Relaxed point defects in Sr3SnO (Pm-3m)

Each is one defect in a periodic cell, named by the atoms that it adds and removes. Nearby atoms may have rearranged, and its site needn't be the most stable one. Unless it was free, the lattice is the bulk crystal's, which may come from another functional.

One Sr vacancy (O10Sn10Sr29), relaxed in r2SCAN+rVV10:
49
Lattice="-5.1212 0 -10.2423 0 -10.2423 -10.2423 -10.2423 0 5.1212" pbc="T T T"
Sr -7.466 -10.151 -17.918
Sr -7.443 -7.688 -15.451
Sn -10.238 -10.229 -15.368
Sr -10.225 -7.69 -12.882
Sr -7.64 -10.229 -12.818
Sr -13.018 -10.14 -12.808
O -12.64 -7.682 -12.816
O -7.613 -7.686 -12.805
O -2.561 -7.682 -12.803
Sr -7.668 -5.139 -12.821
Sr -5.068 -7.664 -12.683
Sr -12.997 -7.68 -10.357
Sn -10.259 -10.228 -10.26
Sn -10.253 -5.121 -10.258
Sr -7.682 -7.682 -10.242
Sn -5.105 -5.136 -10.224
Sn -15.355 -5.027 -10.151
Sr -7.675 -2.555 -10.237
Sr -2.366 -7.683 -10.128
Sr -10.295 -7.699 -7.802
Sr -7.695 -10.225 -7.664
O -7.75 -7.678 -7.68
O -2.724 -7.682 -7.668
Sr -2.346 -5.223 -7.677
Sr -12.771 -5.115 -7.682
Sr -7.724 -5.134 -7.666
Sr -5.091 -2.689 -7.684
O -7.648 -2.551 -7.687
O -2.561 -2.561 -7.682
O -12.791 -2.541 -7.689
Sr -10.211 -2.466 -7.697
Sr -5.139 -7.674 -7.602
Sn -10.25 -5.014 -5.218
Sn -5.126 -5.135 -5.117
Sr -12.793 -2.561 -5.115
Sr -7.682 -2.561 -5.121
Sr -2.571 -2.56 -5.127
Sr -7.921 -7.676 -5.033
Sn -5.113 -0.107 -5.025
Sr -7.898 -5.212 -2.567
O -7.715 -2.57 -2.556
O -2.572 -2.58 -2.553
Sr 0 -2.561 -2.561
Sr -10.273 -2.432 -2.559
Sr -2.592 -0.006 -2.56
Sr -5.153 -2.655 -2.545
Sn -0.009 -0.094 -0.092
Sr -7.689 -2.566 -0.005
Sn -5.11 0 0.016

La in place of one Sr atom (LaO10Sn10Sr29, charge +1), relaxed in r2SCAN+rVV10:
50
Lattice="-5.1212 0 -10.2423 5.1212 -10.2423 0 -10.2423 0 5.1212" pbc="T T T"
Sr -5.121 -7.69 -7.7
O -2.42 -7.681 -7.687
Sr -2.586 -5.096 -7.687
O -7.68 -2.563 -7.685
Sr -5.12 -2.551 -7.688
Sr -7.706 -0.029 -7.687
Sn 0.008 -10.214 -5.161
Sn -10.233 -10.206 -5.09
Sr -7.654 -7.688 -5.149
Sr -2.584 -7.684 -5.1
Sn -10.236 -5.161 -5.092
Sn -5.112 -5.128 -5.129
Sr -12.802 -2.563 -5.129
Sr -7.678 -2.566 -5.128
Sr -2.553 -2.565 -5.124
Sn -10.236 0.001 -5.125
La -10.237 -7.687 -2.565
O -7.807 -7.682 -2.563
Sr -5.113 -7.683 -2.552
O -2.572 -7.682 -2.567
Sr -0.003 -7.69 -2.578
Sr -7.646 -5.094 -2.564
Sr -2.562 -5.118 -2.56
O -12.797 -2.561 -2.566
Sr -10.231 -2.581 -2.564
O -7.67 -2.559 -2.57
O -2.549 -2.556 -2.566
Sr -5.107 -2.539 -2.565
Sr -12.768 -0.027 -2.567
Sr -7.689 -0.002 -2.559
Sr -2.544 -0.003 -2.565
Sn 0.01 -10.24 -0.004
Sr -7.652 -7.689 0.025
Sr -2.558 -7.688 -0.005
Sr 2.548 -7.682 -0.034
Sn -10.237 -5.156 -0.04
Sn -5.119 -5.127 -0.006
Sn 0.008 -5.125 -0.006
Sr -7.674 -2.561 -0.006
Sr -2.561 -2.569 -0.007
Sn -10.237 0 -0.006
Sr -2.542 -5.121 2.547
Sr -7.673 -0.008 2.55
O -7.675 -7.685 2.556
Sr -5.105 -7.682 2.565
O -2.537 -7.684 2.558
Sr -7.691 -5.125 2.552
Sr -10.235 -2.566 2.555
O -7.68 -2.57 2.555
Sr -5.121 -2.589 2.555

La in place of one Sr atom (LaO10Sn10Sr29, charge +1), relaxed in HSE06:
50
Lattice="-5.1212 0 -10.2423 5.1212 -10.2423 0 -10.2423 0 5.1212" pbc="T T T"
Sr -5.118 -7.69 -7.702
O -2.414 -7.684 -7.689
Sr -2.582 -5.099 -7.686
O -7.681 -2.565 -7.684
Sr -5.12 -2.543 -7.687
Sr -7.71 -0.031 -7.686
Sn 0.005 -10.201 -5.167
Sr -7.648 -7.686 -5.152
Sn 0.001 -5.17 -5.169
Sn -10.233 -10.202 -5.084
Sr -2.582 -7.686 -5.102
Sn -10.236 -5.164 -5.085
Sn -5.116 -5.123 -5.125
Sr -12.801 -2.565 -5.128
Sr -7.677 -2.565 -5.126
Sr -2.553 -2.565 -5.125
Sn -10.239 -0.003 -5.128
La -10.236 -7.683 -2.564
O -7.811 -7.683 -2.564
Sr -5.113 -7.684 -2.552
O -2.573 -7.683 -2.568
Sr -0.004 -7.692 -2.581
Sr -7.645 -5.095 -2.566
Sr -2.56 -5.118 -2.558
O -12.796 -2.563 -2.566
Sr -10.23 -2.585 -2.566
O -7.67 -2.56 -2.568
O -2.55 -2.556 -2.567
Sr -5.107 -2.541 -2.568
Sr -12.769 -0.029 -2.566
Sr -7.693 -0.003 -2.56
Sr -2.545 -0.001 -2.561
Sr -7.655 -7.688 0.024
Sr -2.555 -7.686 -0.007
Sr 2.542 -7.684 -0.035
Sn -5.119 -5.128 -0.005
Sn 0.004 -5.123 -0.008
Sr -7.674 -2.561 -0.004
Sr -2.558 -2.568 -0.006
Sn -10.235 -0.004 -0.002
Sn -5.111 0.001 -0.007
Sr -2.541 -5.121 2.548
Sr -7.672 -0.005 2.55
O -7.675 -7.682 2.555
Sr -5.104 -7.68 2.571
O -2.534 -7.683 2.556
Sr -7.686 -5.121 2.551
Sr -10.236 -2.565 2.556
O -7.681 -2.566 2.557
Sr -5.122 -2.59 2.557

La in place of one Sr atom (LaO10Sn10Sr29, atomic moments summing to 0.3 μB), relaxed in HSE06:
50
Lattice="-5.1212 0 -10.2423 5.1212 -10.2423 0 -10.2423 0 5.1212" pbc="T T T"
Sr -5.123 -7.686 -7.702
O -2.418 -7.687 -7.692
Sr -2.586 -5.1 -7.684
O -7.683 -2.566 -7.685
Sr -5.124 -2.544 -7.686
Sr -7.706 -0.031 -7.691
Sn 0.007 -10.217 -5.161
Sn -10.236 -10.201 -5.082
Sn -5.119 -10.24 -5.125
Sr -7.651 -7.689 -5.149
Sr -2.585 -7.68 -5.102
Sn -10.236 -5.159 -5.096
Sn -5.109 -5.132 -5.13
Sr -12.794 -2.562 -5.128
Sr -7.674 -2.561 -5.127
Sr -2.554 -2.558 -5.123
La -10.238 -7.686 -2.568
O -7.811 -7.681 -2.56
O -2.572 -7.686 -2.566
Sr -0.003 -7.685 -2.582
Sr -7.641 -5.097 -2.562
Sr -2.561 -5.123 -2.559
O -12.799 -2.563 -2.565
Sr -10.233 -2.582 -2.565
O -7.672 -2.562 -2.568
O -2.551 -2.561 -2.566
Sr -5.111 -2.534 -2.564
Sr -12.768 -0.027 -2.569
Sr -7.681 -0.007 -2.558
Sr -2.547 -0.006 -2.57
Sr -5.111 -7.679 -2.55
Sn 0.006 -10.24 -0.002
Sr -7.652 -7.689 0.024
Sr -2.557 -7.684 -0.004
Sr 2.549 -7.681 -0.035
Sn -10.234 -5.163 -0.048
Sn -5.114 -5.131 -0.007
Sn 0.009 -5.126 -0.007
Sr -7.673 -2.556 -0.005
Sr -2.558 -2.566 -0.006
Sn -10.241 -0.003 -0.005
Sr -2.544 -5.123 2.546
Sr -7.668 -0.01 2.549
O -7.676 -7.688 2.555
Sr -5.108 -7.679 2.571
O -2.538 -7.686 2.558
Sr -7.685 -5.128 2.56
Sr -10.238 -2.561 2.553
O -7.683 -2.572 2.556
Sr -5.124 -2.583 2.555

F in place of one O atom (FO9Sn10Sr30, charge +1), relaxed in r2SCAN+rVV10:
50
Lattice="-5.1212 0 -10.2423 5.1212 -10.2423 0 -10.2423 0 5.1212" pbc="T T T"
Sr -5.104 -7.68 -7.693
O -2.547 -7.679 -7.689
Sr -0.086 -7.685 -7.695
Sr -2.568 -5.108 -7.685
O -7.684 -2.562 -7.688
Sr -5.132 -2.574 -7.682
Sr -7.696 -0.01 -7.694
Sr -7.669 -7.679 -5.212
Sn -10.222 -10.225 -5.108
Sn -5.129 -10.228 -5.104
Sn 0.019 -10.231 -5.143
Sr -2.556 -7.685 -5.124
Sn -10.221 -5.14 -5.109
Sn -5.13 -5.138 -5.109
Sr -12.8 -2.572 -5.131
Sr -7.679 -2.55 -5.14
Sr -2.553 -2.581 -5.109
F -7.673 -7.684 -2.568
O -2.565 -7.687 -2.559
Sr -0.009 -7.69 -2.553
Sr -2.538 -5.114 -2.552
Sr -7.668 -5.033 -2.568
O -12.803 -2.553 -2.559
Sr -10.238 -2.566 -2.561
O -7.672 -2.57 -2.567
Sr -5.099 -2.553 -2.561
O -2.547 -2.563 -2.561
Sr -12.808 -0.091 -2.559
Sr -7.662 -0.014 -2.555
Sr -5.029 -7.681 -2.549
Sr -2.548 -0.014 -2.545
Sn -5.131 -10.229 -0.013
Sr -2.544 -7.694 0.012
Sr 2.554 -7.68 -0.02
Sn -10.223 -5.138 -0.02
Sn -5.131 -5.138 -0.018
Sn 0.004 -5.121 -0.004
Sr -7.676 -2.551 0.005
Sr -2.554 -2.565 -0.004
Sn -5.113 -0.002 -0.004
Sr -7.684 -7.687 0.086
O -7.681 -7.686 2.546
Sr -2.562 -5.111 2.548
Sr -5.116 -7.685 2.559
O -2.552 -7.684 2.569
Sr -7.682 -5.115 2.565
Sr -10.232 -2.556 2.562
O -7.677 -2.564 2.559
Sr -5.121 -2.571 2.558
Sr -7.673 -0.012 2.551

F in place of one O atom (FO9Sn10Sr30, charge +1), relaxed in HSE06:
50
Lattice="-5.1212 0 -10.2423 5.1212 -10.2423 0 -10.2423 0 5.1212" pbc="T T T"
Sr -5.108 -7.684 -7.693
O -2.556 -7.682 -7.688
Sr -0.1 -7.685 -7.695
Sr -2.57 -5.115 -7.681
O -7.684 -2.56 -7.688
Sr -5.131 -2.578 -7.68
O -2.559 -2.564 -7.683
Sr -7.702 -0.009 -7.693
Sr -7.67 -7.678 -5.225
Sn -10.221 -10.229 -5.104
Sn -5.131 -10.229 -5.108
Sn 0.021 -10.23 -5.139
Sr -2.558 -7.683 -5.125
Sn -10.219 -5.139 -5.108
Sn -5.132 -5.136 -5.106
Sr -12.798 -2.576 -5.133
Sr -2.552 -2.586 -5.113
Sr -7.68 -2.545 -5.139
F -7.675 -7.684 -2.565
Sr -5.013 -7.683 -2.554
O -2.555 -7.685 -2.562
Sr -0.003 -7.689 -2.55
Sr -2.534 -5.114 -2.556
Sr -7.668 -5.018 -2.568
Sr -10.237 -2.564 -2.56
O -7.672 -2.561 -2.567
O -2.547 -2.562 -2.563
Sr -5.1 -2.549 -2.562
Sr -12.806 -0.107 -2.557
Sr -7.661 -0.009 -2.56
Sr -2.548 -0.012 -2.543
Sn -5.135 -10.229 -0.019
Sr -2.539 -7.69 0.007
Sr 2.552 -7.683 -0.014
Sn -10.223 -5.141 -0.019
Sn -5.132 -5.143 -0.021
Sn 0.003 -5.12 -0.003
Sr -7.675 -2.55 0.004
Sr -2.557 -2.562 -0.004
Sn -5.114 -0.005 -0.001
Sr -7.685 -7.69 0.101
Sr -2.564 -5.11 2.546
O -7.678 -7.683 2.556
Sr -5.116 -7.684 2.561
O -2.554 -7.682 2.56
Sr -7.679 -5.113 2.57
Sr -10.232 -2.554 2.561
O -7.676 -2.562 2.557
Sr -5.12 -2.574 2.559
Sr -7.672 -0.009 2.55

F in place of one O atom (FO9Sn10Sr30, atomic moments summing to 0.3 μB), relaxed in HSE06:
50
Lattice="-5.1212 0 -10.2423 5.1212 -10.2423 0 -10.2423 0 5.1212" pbc="T T T"
Sr -5.105 -7.676 -7.695
O -2.551 -7.683 -7.688
Sr -0.096 -7.686 -7.694
Sr -2.57 -5.113 -7.689
O -7.684 -2.563 -7.686
Sr -5.132 -2.573 -7.687
O -2.56 -2.559 -7.68
Sr -7.695 -0.013 -7.695
Sr -7.666 -7.682 -5.22
Sn -10.223 -10.223 -5.104
Sn -5.131 -10.227 -5.103
Sn 0.022 -10.23 -5.142
Sr -2.555 -7.686 -5.123
Sn -10.219 -5.141 -5.107
Sn -5.133 -5.14 -5.107
Sr -12.799 -2.572 -5.13
Sr -2.555 -2.579 -5.107
Sr -7.676 -2.545 -5.137
F -7.675 -7.684 -2.565
Sr -5.018 -7.682 -2.551
O -2.561 -7.685 -2.559
Sr -0.007 -7.686 -2.553
Sr -7.67 -5.024 -2.566
Sr -10.238 -2.564 -2.564
O -7.672 -2.565 -2.564
Sr -5.1 -2.551 -2.565
O -2.548 -2.564 -2.559
Sr -12.805 -0.1 -2.56
Sr -7.662 -0.012 -2.56
Sr -2.548 -0.015 -2.551
Sr -2.534 -5.114 -2.55
Sn -5.134 -10.23 -0.016
Sr -2.545 -7.685 0.012
Sr 2.553 -7.68 -0.016
Sn -10.221 -5.141 -0.02
Sn -5.13 -5.143 -0.021
Sn 0.004 -5.122 -0.003
Sr -7.677 -2.553 0.008
Sr -2.554 -2.565 -0.001
Sn -5.115 -0.005 -0.002
Sr -7.687 -7.686 0.095
Sr -2.559 -5.114 2.542
O -7.68 -7.685 2.551
Sr -5.116 -7.683 2.556
O -2.553 -7.686 2.565
Sr -7.684 -5.115 2.565
Sr -10.233 -2.554 2.559
O -7.677 -2.565 2.56
Sr -5.121 -2.569 2.554
Sr -7.672 -0.014 2.551

Bi in place of one Sn atom (BiO10Sn9Sr30, charge +1), relaxed in r2SCAN+rVV10:
50
Lattice="-5.1212 0 -10.2423 5.1212 -10.2423 0 -10.2423 0 5.1212" pbc="T T T"
Sr -5.122 -7.668 -7.686
O -2.556 -7.686 -7.696
Sr -0.001 -7.656 -7.655
Sr -2.559 -5.126 -7.679
O -7.676 -2.554 -7.698
Sr -5.121 -2.586 -7.662
Sr -7.723 -0.003 -7.656
Sr -7.653 -7.658 -5.125
Sr -2.575 -7.685 -5.123
Sn -10.24 -5.143 -5.125
Sn -5.123 -5.124 -5.124
Sr -12.77 -2.601 -5.125
Sr -7.692 -2.569 -5.125
Sr -2.561 -2.569 -5.128
Sn -10.262 -0.005 -5.125
Sn -5.126 -0.001 -5.146
O -7.686 -7.692 -2.572
Sr -5.117 -7.682 -2.556
O -2.561 -7.683 -2.568
Sr -0.004 -7.676 -2.581
Sr -7.677 -5.123 -2.563
Sr -2.565 -5.125 -2.572
O -12.807 -2.553 -2.573
Sr -10.235 -2.571 -2.555
O -7.676 -2.564 -2.571
Sr -5.124 -2.566 -2.579
O -2.549 -2.553 -2.563
Sr -7.683 -0.003 -2.568
Sr -2.591 -0.001 -2.6
Sr -12.772 -0.005 -2.536
Sr -7.681 -7.677 -0.007
Sr -2.55 -7.672 -0.014
Sr 2.53 -7.649 -0.012
Sn -10.242 -5.122 -0.007
Sn -5.12 -5.121 -0.008
Sn 0.004 -5.102 -0.006
Sr -7.668 -2.566 -0.014
Sr -2.59 -2.591 -0.011
Sn -10.233 -0.003 0.009
Sn -5.095 -0.002 -0.007
Sr -5.117 -7.663 2.526
Sr -7.682 -5.123 2.542
Sr -2.56 -5.123 2.55
Sr -10.241 -2.592 2.52
Sr -7.641 -0.003 2.523
O -7.676 -7.692 2.557
O -2.564 -7.69 2.561
O -7.681 -2.559 2.557
Sr -5.118 -2.582 2.551
Bi -10.243 -0.001 5.112

As in place of one Sn atom (AsO10Sn9Sr30, charge +1), relaxed in r2SCAN+rVV10:
50
Lattice="-5.1212 0 -10.2423 5.1212 -10.2423 0 -10.2423 0 5.1212" pbc="T T T"
Sr -5.123 -7.68 -7.684
O -2.547 -7.693 -7.704
Sr -2.566 -5.124 -7.683
Sr -5.12 -2.559 -7.693
O -7.666 -2.544 -7.707
Sr -7.683 -0.001 -7.69
Sn 0.003 -10.241 -5.147
Sr -7.692 -7.685 -5.126
Sr -2.567 -7.681 -5.125
Sn -10.244 -5.144 -5.124
Sn -5.127 -5.123 -5.13
Sr -12.801 -2.572 -5.129
Sr -7.679 -2.569 -5.129
Sr -2.563 -2.563 -5.13
Sn -10.267 -0.008 -5.128
Sr -10.242 -7.676 -2.561
O -7.697 -7.703 -2.582
Sr -5.123 -7.683 -2.569
O -2.561 -7.686 -2.566
Sr 0.002 -7.68 -2.572
Sr -7.68 -5.125 -2.57
Sr -2.562 -5.123 -2.572
Sr -10.241 -2.565 -2.565
O -7.676 -2.561 -2.572
Sr -5.118 -2.566 -2.566
O -12.817 -2.542 -2.585
O -2.538 -2.543 -2.555
Sr -12.811 -0.004 -2.572
Sr -7.683 -0.003 -2.566
Sr -2.553 -0.002 -2.56
Sn 0.026 -10.24 -0.005
Sr -7.678 -7.688 -0.006
Sr -2.565 -7.678 -0.009
Sr 2.561 -7.677 -0.007
Sn -10.242 -5.122 -0.005
Sn -5.115 -5.123 -0.003
Sn 0.01 -5.1 -0.007
Sr -7.677 -2.566 -0.011
Sr -2.554 -2.561 -0.01
Sn -10.24 -0.005 0.012
Sr -7.677 -5.125 2.55
Sr -10.24 -2.572 2.544
Sr -5.116 -2.569 2.548
O -7.666 -7.702 2.569
Sr -5.119 -7.691 2.557
O -2.573 -7.701 2.57
Sr -2.561 -5.124 2.554
O -7.689 -2.551 2.566
Sr -7.681 -0.006 2.551
As -10.24 -0.001 5.112

As in place of one Sn atom (AsO10Sn9Sr30, atomic moments summing to 0.3 μB), relaxed in HSE06:
50
Lattice="-5.1212 0 -10.2423 5.1212 -10.2423 0 -10.2423 0 5.1212" pbc="T T T"
Sr -5.125 -7.678 -7.683
O -2.548 -7.695 -7.704
Sr -0.001 -7.679 -7.683
Sr -2.564 -5.123 -7.687
Sr -5.124 -2.557 -7.69
O -7.668 -2.546 -7.706
Sr -7.681 -0.001 -7.69
Sr -7.684 -7.692 -5.127
Sr -2.562 -7.69 -5.126
Sn -10.242 -5.145 -5.126
Sn -5.127 -5.124 -5.131
Sr -12.804 -2.566 -5.128
Sr -7.679 -2.559 -5.128
Sr -2.559 -2.558 -5.129
Sn -10.26 -0.008 -5.127
Sn -5.117 -0.001 -5.147
O -7.698 -7.702 -2.581
Sr -5.124 -7.682 -2.57
O -2.562 -7.686 -2.567
Sr 0 -7.68 -2.575
Sr -7.675 -5.124 -2.57
Sr -2.558 -5.124 -2.57
Sr -10.245 -2.563 -2.563
O -7.681 -2.562 -2.569
Sr -5.123 -2.565 -2.563
O -12.821 -2.545 -2.584
O -2.543 -2.544 -2.555
Sr -12.806 -0.004 -2.575
Sr -7.68 -0.003 -2.569
Sr -2.553 -0.001 -2.558
Sn 0.021 -10.241 -0.006
Sr -7.674 -7.693 -0.007
Sr -2.559 -7.683 -0.009
Sr 2.569 -7.685 -0.008
Sn -10.243 -5.121 -0.005
Sn -5.114 -5.123 -0.002
Sn 0.006 -5.099 -0.008
Sr -7.675 -2.558 -0.009
Sr -2.558 -2.555 -0.008
Sn -10.244 -0.006 0.013
Sr -10.244 -2.571 2.542
Sr -5.12 -2.568 2.546
O -7.666 -7.7 2.569
Sr -5.121 -7.691 2.557
O -2.575 -7.7 2.57
Sr -7.675 -5.124 2.552
Sr -2.558 -5.124 2.552
O -7.694 -2.55 2.567
Sr -7.677 -0.005 2.553
As -10.239 -0.003 5.111

Sb in place of one Sn atom (O20SbSn19Sr60, charge +1), relaxed in r2SCAN+rVV10:
100
Lattice="5.1212 10.2423 10.2423 10.2423 -5.1212 10.2423 5.1212 10.2423 -10.2423" pbc="T T T"
Sr 7.686 7.679 -5.118
Sn 5.123 10.244 -5.148
Sr 7.688 12.807 -5.117
Sr 2.567 5.125 -2.56
Sr 7.688 5.123 -2.557
Sr 5.124 7.683 -2.56
O 7.684 7.684 -2.561
Sr 10.239 7.688 -2.562
Sr 7.682 10.245 -2.561
O 7.683 12.806 -2.561
Sr 10.243 12.81 -2.56
Sb 0.002 0.002 -0.001
Sr 2.586 2.581 0
Sr 7.684 2.562 0
Sn 5.126 5.123 0
Sn 10.269 5.122 -0.001
Sr 7.681 7.685 0
Sr 12.78 7.706 0
Sn 5.123 10.244 0
Sn 10.243 10.248 0
Sr 7.68 12.806 0
Sn 10.245 15.388 0
Sr 2.587 0 2.586
O 2.552 2.552 2.551
Sr 5.127 2.568 2.561
O 7.683 2.562 2.56
Sr 10.239 2.556 2.562
O 12.814 2.572 2.551
Sr 2.567 5.125 2.56
Sr 7.688 5.123 2.558
Sr 12.78 5.122 2.585
Sr 5.124 7.683 2.561
O 7.684 7.684 2.561
Sr 10.24 7.687 2.562
O 12.812 7.675 2.552
Sr 15.364 7.708 2.582
Sr 7.682 10.246 2.561
Sr 12.799 10.248 2.564
O 7.682 12.807 2.561
Sr 10.243 12.81 2.559
O 12.804 12.804 2.56
Sr 12.809 15.359 2.564
Sr 10.244 17.901 2.583
O 12.796 17.934 2.551
Sn 5.121 0.002 5.121
Sn 10.243 -0.001 5.122
Sr 7.684 2.562 5.121
Sr 12.8 2.56 5.125
Sn 5.123 5.125 5.121
Sn 10.245 5.122 5.121
Sr 7.685 7.678 5.117
Sr 12.802 7.688 5.125
Sn 5.123 10.244 5.147
Sn 10.243 10.245 5.121
Sn 15.365 10.242 5.12
Sr 7.688 12.807 5.117
Sr 12.804 12.805 5.121
Sn 10.245 15.367 5.121
Sn 15.366 15.364 5.121
O 7.691 -2.567 7.691
Sr 10.243 -2.535 7.658
Sr 7.678 0.007 7.677
O 7.683 2.562 7.682
Sr 10.245 2.557 7.682
O 12.805 2.56 7.681
Sr 7.688 5.118 7.678
Sr 12.805 5.12 7.681
Sr 5.122 7.659 7.66
O 7.675 7.691 7.69
Sr 10.248 7.68 7.68
O 12.804 7.682 7.681
Sr 15.364 7.684 7.681
Sr 7.709 10.243 7.656
Sr 12.8 10.243 7.684
Sr 17.92 10.24 7.682
O 7.673 12.794 7.691
Sr 10.247 12.81 7.68
O 12.804 12.804 7.682
Sr 15.36 12.798 7.68
O 17.935 12.814 7.691
Sr 17.901 15.366 7.657
Sn 10.243 -0.021 10.242
Sr 7.683 2.562 10.242
Sr 12.807 2.561 10.242
Sn 10.245 5.118 10.242
Sr 7.708 7.661 10.242
Sr 12.807 7.681 10.243
Sn 10.217 10.245 10.242
Sn 15.361 10.243 10.242
Sr 17.903 12.786 10.242
Sr 10.244 2.557 12.802
O 12.805 2.56 12.803
Sr 12.806 5.121 12.802
Sr 10.248 7.679 12.804
O 12.803 7.682 12.804
Sr 15.363 7.683 12.803
Sr 12.8 10.243 12.799
Sr 17.92 10.241 12.801
Sr 12.8 2.56 15.36
Sr 12.803 7.689 15.36

Sb in place of one Sn atom (O10SbSn9Sr30, charge +1), relaxed in HSE06:
50
Lattice="-5.1212 0 -10.2423 5.1212 -10.2423 0 -10.2423 0 5.1212" pbc="T T T"
Sr -5.122 -7.672 -7.684
O -2.552 -7.689 -7.699
Sr 0 -7.664 -7.666
Sr -2.562 -5.125 -7.683
O -7.672 -2.551 -7.701
Sr -5.12 -2.577 -7.671
Sr -7.709 -0.002 -7.666
Sr -7.665 -7.667 -5.124
Sr -2.572 -7.684 -5.123
Sn -10.242 -5.146 -5.126
Sn -5.125 -5.125 -5.127
Sr -12.782 -2.592 -5.125
Sr -7.687 -2.571 -5.126
Sr -2.562 -2.568 -5.128
Sn -10.264 -0.008 -5.128
Sn -5.124 -0.001 -5.149
O -7.689 -7.696 -2.575
Sr -5.119 -7.682 -2.562
O -2.561 -7.683 -2.567
Sr -0.002 -7.677 -2.58
Sr -7.678 -5.123 -2.567
Sr -2.564 -5.124 -2.572
Sr -10.237 -2.57 -2.558
O -7.676 -2.562 -2.571
Sr -5.122 -2.568 -2.574
O -12.81 -2.549 -2.577
O -2.545 -2.549 -2.56
Sr -7.683 -0.002 -2.568
Sr -2.579 0 -2.587
Sr -12.787 -0.004 -2.547
Sr -7.68 -7.682 -0.007
Sr -2.556 -7.674 -0.012
Sr 2.542 -7.658 -0.01
Sn -10.242 -5.122 -0.006
Sn -5.117 -5.122 -0.006
Sn 0.005 -5.099 -0.007
Sr -7.672 -2.566 -0.012
Sr -2.579 -2.582 -0.011
Sn -10.235 -0.004 0.013
Sn -5.095 0 -0.007
Sr -5.118 -7.672 2.536
Sr -7.68 -5.123 2.546
Sr -10.241 -2.586 2.528
Sr -7.654 -0.003 2.532
O -7.672 -7.694 2.561
O -2.567 -7.693 2.565
Sr -2.561 -5.123 2.551
O -7.684 -2.555 2.561
Sr -5.117 -2.578 2.55
Sb -10.242 -0.002 5.114

Te in place of one Sn atom (O10Sn9Sr30Te, charge +2), relaxed in r2SCAN+rVV10:
50
Lattice="-5.1212 0 -10.2423 5.1212 -10.2423 0 -10.2423 0 5.1212" pbc="T T T"
Sr -5.124 -7.65 -7.683
O -2.552 -7.692 -7.705
Sr -2.559 -5.126 -7.668
O -7.67 -2.543 -7.709
Sr -0.004 -7.634 -7.629
Sr -5.125 -2.604 -7.641
Sr -7.757 -0.002 -7.629
Sn -5.133 0.001 -5.17
Sr -2.585 -7.68 -5.118
Sr -7.632 -7.637 -5.122
Sn -10.24 -5.166 -5.124
Sn -5.126 -5.124 -5.126
Sr -12.742 -2.63 -5.123
Sr -7.698 -2.579 -5.12
Sr -2.561 -2.575 -5.128
Sn -10.287 -0.012 -5.122
O -7.697 -7.708 -2.581
O -2.562 -7.683 -2.568
Sr -0.008 -7.668 -2.592
Sr -7.674 -5.124 -2.561
Sr -2.569 -5.125 -2.573
O -7.676 -2.565 -2.57
Sr -5.128 -2.57 -2.587
O -12.818 -2.542 -2.584
O -2.537 -2.538 -2.556
Sr -7.685 -0.003 -2.569
Sr -2.618 0.001 -2.628
Sr -5.115 -7.68 -2.546
Sr -10.231 -2.577 -2.545
Sr -12.742 -0.007 -2.509
Sn 0.05 -10.238 -0.011
Sr -7.681 -7.672 -0.008
Sr -2.545 -7.666 -0.02
Sr 2.504 -7.617 -0.013
Sn -10.241 -5.123 -0.008
Sn -5.117 -5.119 -0.008
Sn 0.002 -5.078 -0.008
Sr -7.656 -2.568 -0.017
Sr -2.611 -2.611 -0.015
Sn -10.227 -0.005 0.034
Sr -5.114 -7.645 2.504
Sr -7.682 -5.125 2.533
Sr -10.238 -2.614 2.494
Sr -5.118 -2.597 2.55
Sr -7.606 -0.006 2.495
O -7.666 -7.702 2.566
O -2.571 -7.702 2.571
Sr -2.559 -5.124 2.551
O -7.685 -2.552 2.566
Te -10.241 0.001 5.117

Te in place of one Sn atom (O10Sn9Sr30Te, charge +1, atomic moments summing to 0.2 μB), relaxed in HSE06:
50
Lattice="-5.1212 0 -10.2423 5.1212 -10.2423 0 -10.2423 0 5.1212" pbc="T T T"
Sr -5.122 -7.654 -7.686
O -2.549 -7.693 -7.704
Sr -2.56 -5.123 -7.67
O -7.67 -2.545 -7.706
O -2.579 -2.545 -7.703
Sr -0.003 -7.634 -7.628
Sr -5.127 -2.604 -7.636
Sr -7.751 -0.001 -7.637
Sn -5.125 0 -5.17
Sr -7.631 -7.651 -5.124
Sr -2.582 -7.69 -5.119
Sn -10.24 -5.167 -5.125
Sn -5.124 -5.125 -5.127
Sr -12.752 -2.618 -5.123
Sr -7.701 -2.571 -5.117
Sr -2.566 -2.569 -5.126
Sn -10.277 -0.014 -5.122
Sr 2.506 -10.241 -2.619
O -7.698 -7.704 -2.579
Sr -5.114 -7.678 -2.551
O -2.561 -7.682 -2.569
Sr -0.008 -7.673 -2.593
Sr -7.67 -5.122 -2.564
Sr -2.573 -5.124 -2.574
O -7.679 -2.564 -2.567
Sr -5.129 -2.569 -2.587
O -2.54 -2.54 -2.557
Sr -7.68 -0.002 -2.568
Sr -10.234 -2.576 -2.545
Sr -12.745 -0.006 -2.517
Sn 0.037 -10.235 -0.014
Sr -7.677 -7.68 -0.009
Sr -2.537 -7.679 -0.02
Sr 2.513 -7.63 -0.012
Sn -10.241 -5.123 -0.009
Sn -5.117 -5.122 -0.008
Sn 0.001 -5.08 -0.011
Sr -7.656 -2.559 -0.015
Sr -2.611 -2.596 -0.012
Sn -10.235 -0.005 0.034
Sr -5.113 -7.644 2.501
Sr -7.679 -5.124 2.534
Sr -10.239 -2.614 2.493
Sr -5.12 -2.593 2.55
Sr -7.61 -0.005 2.502
O -7.662 -7.7 2.567
O -2.571 -7.701 2.57
Sr -2.559 -5.124 2.553
O -7.69 -2.552 2.568
Te -10.241 -0.001 5.116
